Relaxed crystal structures

Sr7Cu8RhO16 (I4/mmm), relaxed in r2SCAN+U:
{"group": "I4/mmm", "cell": {"a": 7.814, "c": 13.513}, "sites": [["Sr", "2a", 0, 0, 0], ["Sr", "4c", 0, 0.5, 0], ["Sr", "4d", 0, 0.5, 0.25], ["Sr", "4e", 0, 0, 0.2548], ["Cu", "16m", 0.2489, 0.2489, 0.3789], ["Rh", "2b", 0, 0, 0.5], ["O", "16n", 0, 0.2445, 0.3807], ["O", "16n", 0, 0.2518, 0.126]]}

Sr7Cu8CoO16 (P1), relaxed in r2SCAN+U:
{"group": "P1", "cell": {"a": 7.789, "b": 7.817, "c": 8.84, "alpha": 63.62, "beta": 62.99, "gamma": 90.01}, "sites": [["Co", "1a", -0.0106, -0.0293, 0.0685], ["Sr", "1a", 0.5034, 0.0008, 0.0037], ["Sr", "1a", 0.0003, 0.5033, -0.0044], ["Sr", "1a", 0.4961, 0.4976, 0.0078], ["Sr", "1a", 0.24, 0.2418, 0.522], ["Sr", "1a", 0.7576, 0.2528, 0.5], ["Sr", "1a", 0.2537, 0.75, 0.5], ["Sr", "1a", 0.7426, 0.7457, 0.5125], ["Cu", "1a", 0.1315, 0.1265, 0.2502], ["Cu", "1a", 0.6348, 0.1295, 0.2442], ["Cu", "1a", 0.1325, 0.6292, 0.2479], ["Cu", "1a", 0.6368, 0.6327, 0.2418], ["Cu", "1a", 0.3535, 0.3603, 0.7733], ["Cu", "1a", 0.8697, 0.3705, 0.7573], ["Cu", "1a", 0.3525, 0.8707, 0.7737], ["Cu", "1a", 0.8705, 0.8764, 0.7577], ["O", "1a", 0.3827, 0.1288, 0.2486], ["O", "1a", 0.8948, 0.1231, 0.2263], ["O", "1a", 0.383, 0.6266, 0.2482], ["O", "1a", 0.8973, 0.6584, 0.2215], ["O", "1a", 0.1191, 0.3737, 0.2576], ["O", "1a", 0.1182, 0.8693, 0.2661], ["O", "1a", 0.6281, 0.3692, 0.2666], ["O", "1a", 0.6497, 0.8847, 0.2359], ["O", "1a", 0.2906, 0.0814, 0.8405], ["O", "1a", 0.875, 0.1277, 0.7485], ["O", "1a", 0.3738, 0.6192, 0.7625], ["O", "1a", 0.8605, 0.6209, 0.7613], ["O", "1a", 0.1243, 0.3902, 0.7426], ["O", "1a", 0.131, 0.8732, 0.7302], ["O", "1a", 0.6183, 0.367, 0.7477], ["O", "1a", 0.6198, 0.8913, 0.7441]]}

Sr7Cu8ZnO16 (Cm), relaxed in r2SCAN+U:
{"group": "Cm", "cell": {"a": 15.65, "b": 7.791, "c": 7.824, "beta": 119.05}, "sites": [["Sr", "2a", 0, 0, 0], ["Sr", "2a", 0.0025, 0, 0.4975], ["Sr", "2a", 0.2468, 0, 0.2421], ["Sr", "2a", 0.2517, 0, 0.7502], ["Sr", "2a", 0.5007, 0, 0.5033], ["Sr", "2a", 0.5093, 0, 0.0091], ["Sr", "2a", 0.7514, 0, 0.7584], ["Cu", "4b", 0.1263, 0.2525, 0.8741], ["Cu", "4b", 0.1339, 0.2515, 0.3732], ["Cu", "4b", 0.3705, 0.2534, 0.125], ["Cu", "4b", 0.373, 0.2495, 0.6273], ["Zn", "2a", 0.7775, 0, 0.3296], ["O", "2a", 0.1289, 0, 0.3816], ["O", "2a", 0.1288, 0, 0.8671], ["O", "2a", 0.3768, 0, 0.6154], ["O", "2a", 0.3807, 0, 0.1453], ["O", "2a", 0.6198, 0, 0.8644], ["O", "2a", 0.6617, 0, 0.3777], ["O", "2a", 0.8793, 0, 0.1237], ["O", "2a", 0.8813, 0, 0.6396], ["O", "4b", 0.1186, 0.2398, 0.1134], ["O", "4b", 0.122, 0.2594, 0.6126], ["O", "4b", 0.3558, 0.2765, 0.3614], ["O", "4b", 0.3732, 0.2422, 0.8768]]}

Sr7PbCu8O16 (I4/mmm), relaxed in r2SCAN+U:
{"group": "I4/mmm", "cell": {"a": 7.846, "c": 13.812}, "sites": [["Sr", "2a", 0, 0, 0], ["Sr", "4c", 0, 0.5, 0], ["Sr", "4d", 0, 0.5, 0.25], ["Sr", "4e", 0, 0, 0.2498], ["Pb", "2b", 0, 0, 0.5], ["Cu", "16m", 0.2497, 0.2497, 0.1257], ["O", "16n", 0, 0.25, 0.1241], ["O", "16n", 0, 0.2516, 0.372]]}

Sr7Cu8GeO16 (I4mm), relaxed in r2SCAN+U:
{"group": "I4mm", "cell": {"a": 7.812, "c": 14.004}, "sites": [["Ge", "2a", 0, 0, 0.5492], ["Sr", "2a", 0, 0, 0.0037], ["Sr", "2a", 0, 0, 0.2615], ["Sr", "2a", 0, 0, 0.7671], ["Sr", "4b", 0, 0.5, -0.0062], ["Sr", "4b", 0, 0.5, 0.2494], ["Cu", "8c", 0.2462, 0.2462, 0.3762], ["Cu", "8c", 0.2521, 0.2521, 0.6246], ["O", "8d", 0.2556, 0, 0.1225], ["O", "8d", 0.2609, 0, 0.3642], ["O", "8d", 0.2329, 0, 0.625], ["O", "8d", 0.249, 0, 0.879]]}

Sr7Cu8ZnO16 (Cm), relaxed in HSE06:
{"group": "Cm", "cell": {"a": 15.698, "b": 7.784, "c": 7.82, "beta": 118.79}, "sites": [["Sr", "2a", 0, 0, 0], ["Sr", "2a", 0.0042, 0, 0.498], ["Sr", "2a", 0.2466, 0, 0.2411], ["Sr", "2a", 0.2522, 0, 0.7495], ["Sr", "2a", 0.5008, 0, 0.504], ["Sr", "2a", 0.5095, 0, 0.0083], ["Sr", "2a", 0.7515, 0, 0.7578], ["Cu", "4b", 0.1255, 0.2525, 0.8724], ["Cu", "4b", 0.134, 0.2519, 0.3718], ["Cu", "4b", 0.3714, 0.2534, 0.1258], ["Cu", "4b", 0.3738, 0.2493, 0.6283], ["Zn", "2a", 0.7808, 0, 0.3338], ["O", "2a", 0.1304, 0, 0.3822], ["O", "2a", 0.1303, 0, 0.8671], ["O", "2a", 0.3771, 0, 0.6158], ["O", "2a", 0.3819, 0, 0.147], ["O", "2a", 0.6184, 0, 0.8617], ["O", "2a", 0.6641, 0, 0.3791], ["O", "2a", 0.8806, 0, 0.1251], ["O", "2a", 0.8836, 0, 0.6415], ["O", "4b", 0.1168, 0.2394, 0.1108], ["O", "4b", 0.1216, 0.2601, 0.6107], ["O", "4b", 0.3567, 0.2753, 0.3625], ["O", "4b", 0.3721, 0.2424, 0.8755]]}

Sr7Cu8SnO16 (Cm), relaxed in r2SCAN+U:
{"group": "Cm", "cell": {"a": 11.192, "b": 11.158, "c": 8.632, "beta": 128.61}, "sites": [["Sr", "2a", 0, 0, 0], ["Sr", "2a", 0.2501, 0, 0.4926], ["Sr", "2a", 0.5001, 0, 0.998], ["Sr", "4b", 0.2434, 0.2464, 0.9834], ["Sr", "4b", 0.4935, 0.2466, 0.4815], ["Cu", "2a", 0.1273, 0, 0.735], ["Cu", "2a", 0.364, 0, 0.2317], ["Cu", "2a", 0.6164, 0, 0.7166], ["Cu", "2a", 0.8742, 0, 0.2556], ["Cu", "4b", 0.1153, 0.2524, 0.2458], ["Cu", "4b", 0.3703, 0.2492, 0.7253], ["Sn", "2a", 0.786, 0, 0.5243], ["O", "4b", 0.0058, 0.3725, 0.7471], ["O", "4b", 0.2354, 0.3841, 0.6734], ["O", "4b", 0.2385, 0.1288, 0.2324], ["O", "4b", 0.2464, 0.1284, 0.7363], ["O", "4b", 0.2564, 0.3837, 0.3074], ["O", "4b", 0.479, 0.1246, 0.2207], ["O", "4b", 0.4819, 0.3721, 0.2229], ["O", "4b", 0.4888, 0.385, 0.7227]]}

Sr7Cu8MgO16 (I-4m2), relaxed in r2SCAN+U:
{"group": "I-4m2", "cell": {"a": 7.794, "c": 13.583}, "sites": [["Sr", "2a", 0, 0, 0], ["Sr", "2b", 0, 0, 0.5], ["Sr", "2c", 0, 0.5, 0.25], ["Sr", "4e", 0, 0, 0.2473], ["Sr", "4f", 0, 0.5, 0.5041], ["Cu", "16j", 0.2467, 0.2521, 0.8694], ["Mg", "2d", 0, 0.5, 0.75], ["O", "8i", 0.2367, 0, 0.6198], ["O", "8i", 0.242, 0, 0.1206], ["O", "8i", 0.2585, 0, 0.8725], ["O", "8i", 0.279, 0, 0.35]]}

Sr7Cu8MgO16 (Cm), relaxed in r2SCAN+U:
{"group": "Cm", "cell": {"a": 15.559, "b": 7.817, "c": 7.796, "beta": 119.17}, "sites": [["Sr", "2a", 0, 0, 0], ["Sr", "2a", 0.0042, 0, 0.5005], ["Sr", "2a", 0.2484, 0, 0.2448], ["Sr", "2a", 0.2533, 0, 0.7514], ["Sr", "2a", 0.5002, 0, 0.5023], ["Sr", "2a", 0.5098, 0, 0.0093], ["Sr", "2a", 0.7511, 0, 0.7528], ["Cu", "4b", 0.1278, 0.2524, 0.8745], ["Cu", "4b", 0.1341, 0.2528, 0.3738], ["Cu", "4b", 0.3706, 0.2518, 0.1249], ["Cu", "4b", 0.3737, 0.2503, 0.6266], ["Mg", "2a", 0.7775, 0, 0.3032], ["O", "2a", 0.1273, 0, 0.3781], ["O", "2a", 0.1279, 0, 0.8681], ["O", "2a", 0.3782, 0, 0.6229], ["O", "2a", 0.3812, 0, 0.1389], ["O", "2a", 0.6242, 0, 0.8716], ["O", "2a", 0.6591, 0, 0.3739], ["O", "2a", 0.8665, 0, 0.1283], ["O", "2a", 0.8775, 0, 0.6245], ["O", "4b", 0.1223, 0.2417, 0.1162], ["O", "4b", 0.1234, 0.2582, 0.6147], ["O", "4b", 0.3608, 0.267, 0.3656], ["O", "4b", 0.3751, 0.2487, 0.8785]]}

Sr7Cu8InO16 (I-4m2), relaxed in r2SCAN+U:
{"group": "I-4m2", "cell": {"a": 7.856, "c": 13.477}, "sites": [["Sr", "2a", 0, 0, 0], ["Sr", "2b", 0, 0, 0.5], ["Sr", "2c", 0, 0.5, 0.25], ["Sr", "4e", 0, 0, 0.2478], ["Sr", "4f", 0, 0.5, 0.5021], ["Cu", "16j", 0.2484, 0.2501, 0.8708], ["In", "2d", 0, 0.5, 0.75], ["O", "8i", 0.2397, 0, 0.6197], ["O", "8i", 0.2495, 0, 0.1271], ["O", "8i", 0.2545, 0, 0.875], ["O", "8i", 0.2738, 0, 0.3529]]}

NaSr7Cu8O16 (I4/mmm), relaxed in r2SCAN+U:
{"group": "I4/mmm", "cell": {"a": 7.788, "c": 13.757}, "sites": [["Na", "2a", 0, 0, 0], ["Sr", "2b", 0, 0, 0.5], ["Sr", "4c", 0, 0.5, 0], ["Sr", "4d", 0, 0.5, 0.25], ["Sr", "4e", 0, 0, 0.246], ["Cu", "16m", 0.2481, 0.2481, 0.1228], ["O", "16n", 0, 0.2496, 0.3761], ["O", "16n", 0, 0.2524, 0.1268]]}

Sr7Cu8ZnO16 (Fmm2), relaxed in r2SCAN+U:
{"group": "Fmm2", "cell": {"a": 11.045, "b": 13.564, "c": 11.09}, "sites": [["Zn", "4a", 0, 0, 0.4412], ["Sr", "4a", 0, 0, 0.997], ["Sr", "8c", 0, 0.2552, 0.0002], ["Sr", "8b", 0.25, 0.25, 0.2492], ["Sr", "8d", 0.2556, 0, 0.2457], ["Cu", "8c", 0, 0.1244, 0.7466], ["Cu", "8c", 0, 0.1213, 0.2462], ["Cu", "16e", 0.252, 0.1212, 0.0002], ["O", "16e", 0.1263, 0.1263, 0.8743], ["O", "16e", 0.1256, 0.1255, 0.1245], ["O", "16e", 0.1268, 0.1293, 0.6257], ["O", "16e", 0.119, 0.1108, 0.3783]]}
